Relaxed point defects in Li3Mn2P4O14 (P1)

Each is one defect in a periodic cell, named by the atoms that it adds and removes. Nearby atoms may have rearranged, and its site needn't be the most stable one. Unless it was free, the lattice is the bulk crystal's, which may come from another functional.

One O vacancy (Li12Mn8O55P16, net moment 36 μB), relaxed in r2SCAN+U:
91
Lattice="-7.8202 6.5566 0.005 -1.9913 -6.5801 8.1907 10.1744 0.0117 8.1941" pbc="T T T"
P -2.447 1.167 1.41
O 1.276 0.434 1.451
O -2.813 2.739 1.588
O -1.581 0.897 2.625
Mn 0.178 -0.454 2.832
O -6.018 4.798 3.384
Li -5.912 2.053 4.021
Li -0.956 2.111 3.958
O 0.704 0.907 4.12
O -0.788 -1.409 4.241
O -4.295 0.958 4.183
O -3.619 5.147 4.271
P -2.27 -1.689 4.552
P -5.106 4.876 4.559
O -2.22 -2.951 5.419
P -3.441 0.913 5.431
P 1.5 0.88 5.436
O -7.317 1.912 5.428
O -2.3 1.93 5.37
O 2.594 1.933 5.41
O -5.085 3.602 5.411
O -0.048 3.62 5.404
Li -3.039 3.717 5.549
O -2.774 -0.543 5.559
O 2.209 -0.548 5.572
O -0.57 6.041 5.573
Li -0.233 -2.823 5.716
Li 1.957 3.763 5.66
O 0.587 0.98 6.631
O 5.605 1.014 6.615
O -4.279 1.058 6.697
Mn -3.042 -3.986 7.091
Mn -5.784 2.522 7.089
Mn -0.85 2.545 7.079
Mn 4.094 2.557 7.112
O -2.574 3.781 7.41
O -4.723 -2.638 7.527
O 2.432 3.891 7.509
O 0.462 -2.697 7.576
Li -1.996 -6.554 8.184
Li -4.794 -0.129 8.151
Li 0.141 0.028 8.22
Li 5.103 0.033 8.188
O -1.581 1.001 8.318
O 3.38 1.022 8.327
O 8.481 1.041 8.296
O -6.454 1.064 8.394
O -1.845 -3.131 8.532
P 4.346 -2.813 8.649
O 0.208 3.424 8.615
O 5.218 3.398 8.599
P -5.53 -2.784 8.825
P -0.435 -2.75 8.828
P 1.637 3.825 8.812
O 4.358 -1.501 9.424
O 6.418 0.41 9.548
O 1.783 5.164 9.545
O -5.443 -1.465 9.602
O -0.352 -1.413 9.566
O -3.574 0.297 9.641
P -2.303 1.167 9.634
P 0.601 -5.358 9.696
O 1.368 0.475 9.677
P 2.716 1.227 9.672
O -2.857 2.686 9.72
O 2.348 2.787 9.812
O 0.213 -3.801 9.856
O -1.423 0.994 10.846
O 1.45 -5.646 10.907
O 3.593 0.929 10.855
Mn -4.631 -0.503 11.048
Mn 5.336 -0.534 11.001
Mn 0.377 -0.42 11.059
O 1.989 -1.7 11.539
O -3.012 -1.789 11.595
O 6.978 -1.819 11.586
Li 7.035 -4.357 12.189
O 3.743 -5.672 12.305
Li 2.063 -4.502 12.298
O 0.9 0.957 12.347
O -0.596 -1.4 12.433
O 4.351 -1.485 12.547
P -2.073 -1.687 12.751
P 2.864 -1.702 12.752
P 4.539 -5.672 13.621
O 5.618 -4.594 13.587
O 2.751 -3.003 13.556
P 1.721 0.898 13.649
O 2.357 -0.561 13.777
Li 4.849 -2.819 13.901
O 0.833 1.044 14.855
